Relaxed crystal structures

LaN (P63mc), relaxed in r2SCAN:
{"group": "P6_3mc", "cell": {"a": 4.157, "c": 5.857}, "sites": [["La", "2b", "1/3", "2/3", 0], ["N", "2b", "1/3", "2/3", 0.4207]]}

MoN (P63mc), relaxed in r2SCAN+rVV10:
{"group": "P6_3mc", "cell": {"a": 5.722, "c": 5.633}, "sites": [["Mo", "2a", 0, 0, 0], ["Mo", "6c", 0.4862, 0.5138, 0.006], ["N", "2b", "1/3", "2/3", 0.7307], ["N", "6c", 0.1665, 0.8335, 0.2625]]}

Zr3Tl2N2 (P63mc), relaxed in r2SCAN+rVV10:
{"group": "P6_3mc", "cell": {"a": 3.264, "c": 25.815}, "sites": [["Tl", "2b", "1/3", "2/3", 0.0572], ["Zr", "2b", "2/3", "1/3", 0.1542], ["N", "2a", 0, 0, 0.2055], ["Zr", "2b", "1/3", "2/3", 0.2559], ["N", "2b", "2/3", "1/3", 0.3058], ["Zr", "2a", 0, 0, 0.3566], ["Tl", "2b", "1/3", "2/3", 0.4537]]}

TlZr3N2 (P63/mmc), relaxed in r2SCAN+rVV10:
{"group": "P6_3/mmc", "cell": {"a": 3.265, "c": 20.272}, "sites": [["Zr", "2a", 0, 0, 0], ["Zr", "4f", "1/3", "2/3", 0.1272], ["N", "4f", "2/3", "1/3", 0.0647], ["Tl", "2b", 0, 0, 0.25]]}

RbZr4N5 (P63mc), relaxed in r2SCAN+rVV10:
{"group": "P6_3mc", "cell": {"a": 3.275, "c": 29.354}, "sites": [["Rb", "2b", "2/3", "1/3", 0], ["N", "2a", 0, 0, 0.0761], ["Zr", "2b", "1/3", "2/3", 0.1101], ["N", "2b", "2/3", "1/3", 0.1582], ["Zr", "2a", 0, 0, 0.2044], ["N", "2b", "1/3", "2/3", 0.2478], ["Zr", "2b", "2/3", "1/3", 0.291], ["N", "2a", 0, 0, 0.3368], ["Zr", "2b", "1/3", "2/3", 0.3859], ["N", "2b", "2/3", "1/3", 0.4189]]}

CsYZr3N5 (P63mc), relaxed in r2SCAN+rVV10:
{"group": "P6_3mc", "cell": {"a": 3.33, "c": 30.284}, "sites": [["Cs", "2b", "1/3", "2/3", 0], ["N", "2b", "2/3", "1/3", 0.0809], ["Zr", "2a", 0, 0, 0.1123], ["N", "2b", "1/3", "2/3", 0.1595], ["Y", "2b", "2/3", "1/3", 0.2058], ["N", "2a", 0, 0, 0.255], ["Zr", "2b", "1/3", "2/3", 0.2964], ["N", "2b", "2/3", "1/3", 0.3394], ["Zr", "2a", 0, 0, 0.387], ["N", "2b", "1/3", "2/3", 0.4183]]}
